Relaxed structures: P63/mmc Mg(0001) on Im-3m Nb(111)

7 cells of Mg(0001) on 3 of Nb(111), with [5-4-10] along [1-21]; the film is strained by −2.9% and −2.9% in the plane and +1.4% along its normal. The learned potential PET-MAD placed the film on the substrate, for up to three pairs of terminations. DFT then relaxed up to 6 Å on each side of the interface, with the rest of the substrate held and the rest of the film rigid, and the same atoms of each slab alone.

The interface (Mg35Nb39), relaxed in r2SCAN+rVV10:
74
Lattice="0 8.0692 0 -6.9882 -4.0346 0 0 0 38.4" pbc="T T F"
Nb -4.662 0.001 7.38
Nb -0.003 0.001 7.38
Nb -2.333 4.036 7.38
Nb -4.658 -2.689 8.074
Nb -2.329 1.345 8.074
Nb 0 5.38 8.074
Nb -6.986 -1.345 8.885
Nb -4.657 2.69 8.885
Nb -2.328 6.724 8.885
Nb -4.662 0.001 9.948
Nb -0.003 0.001 9.948
Nb -2.332 4.035 9.948
Nb -4.662 -2.689 10.862
Nb -2.333 1.345 10.862
Nb -0.003 5.38 10.862
Nb -2.331 -1.345 11.822
Nb -4.66 2.69 11.822
Nb -0.002 2.69 11.822
Nb -4.659 0 12.766
Nb 0 0 12.766
Nb -2.329 4.035 12.766
Nb -6.98 1.34 13.697
Nb -2.315 1.341 13.696
Nb -4.641 5.369 13.699
Nb -6.984 -1.352 14.678
Nb -4.643 2.698 14.676
Nb -2.317 6.712 14.668
Nb -4.637 -0.006 15.547
Nb -6.966 4.024 15.569
Nb -2.309 4.027 15.594
Nb -6.987 1.344 16.618
Nb -2.313 1.347 16.612
Nb -4.636 5.37 16.61
Nb -6.976 -1.357 17.568
Nb -4.638 2.7 17.581
Nb -2.32 6.724 17.572
Nb -4.652 0.01 18.183
Nb -6.982 4.025 18.228
Nb -2.293 4.036 18.303
Mg -4.857 -2.594 19.525
Mg -2.292 1.11 19.535
Mg -6.77 1.489 19.554
Mg -4.209 2.931 20.557
Mg -0.382 2.925 20.562
Mg -2.317 6.236 20.565
Mg -4.628 -0.005 21.134
Mg -6.97 4.029 21.662
Mg -2.078 2.257 23.021
Mg -4.002 4.732 23.017
Mg -0.903 5.154 23.041
Mg -5.072 1.894 23.35
Mg -6.08 -1.269 23.365
Mg -2.817 -0.588 23.367
Mg -5.659 -2.884 25.836
Mg -4.66 -0.002 25.836
Mg -1.666 0.574 25.836
Mg -6.657 2.303 25.836
Mg -3.662 2.88 25.836
Mg -0.667 3.456 25.836
Mg -2.664 5.761 25.836
Mg -5.991 -1.157 28.465
Mg -2.996 -0.581 28.465
Mg -4.993 1.725 28.465
Mg -1.998 2.301 28.465
Mg -3.995 4.607 28.465
Mg -1 5.183 28.465
Mg -0.001 8.065 28.465
Mg -5.66 -2.885 31.116
Mg -4.662 -0.003 31.116
Mg -1.667 0.573 31.116
Mg -6.658 2.302 31.116
Mg -3.663 2.879 31.116
Mg -0.668 3.455 31.116
Mg -2.665 5.76 31.116

The strained slab of P63/mmc Mg(0001) alone (Mg35), relaxed in r2SCAN+rVV10:
35
Lattice="0 8.0692 0 -6.9882 -4.0346 0 0 0 24" pbc="T T F"
Mg -5.662 -2.874 6.732
Mg -4.662 0.007 6.721
Mg -1.668 0.582 6.732
Mg -6.657 2.313 6.731
Mg -3.665 2.889 6.729
Mg -0.668 3.465 6.728
Mg -2.665 5.771 6.729
Mg -5.99 -1.143 9.383
Mg -2.995 -0.57 9.382
Mg 0 0.008 9.382
Mg -4.989 1.737 9.382
Mg -1.996 2.314 9.378
Mg -3.993 4.619 9.379
Mg -0.998 5.195 9.378
Mg -5.656 -2.875 11.999
Mg -4.658 0.007 11.999
Mg -1.663 0.584 11.999
Mg -6.655 2.313 11.999
Mg -3.66 2.889 11.999
Mg -0.665 3.466 11.999
Mg -2.662 5.771 11.999
Mg -6.987 -4.029 14.627
Mg -5.989 -1.148 14.627
Mg -2.994 -0.571 14.627
Mg -4.991 1.734 14.627
Mg -1.996 2.311 14.627
Mg -3.992 4.616 14.627
Mg -0.997 5.192 14.627
Mg -5.657 -2.876 17.279
Mg -4.659 0.006 17.279
Mg -1.664 0.583 17.279
Mg -6.656 2.312 17.279
Mg -3.661 2.888 17.279
Mg -0.666 3.464 17.279
Mg -2.663 5.77 17.279
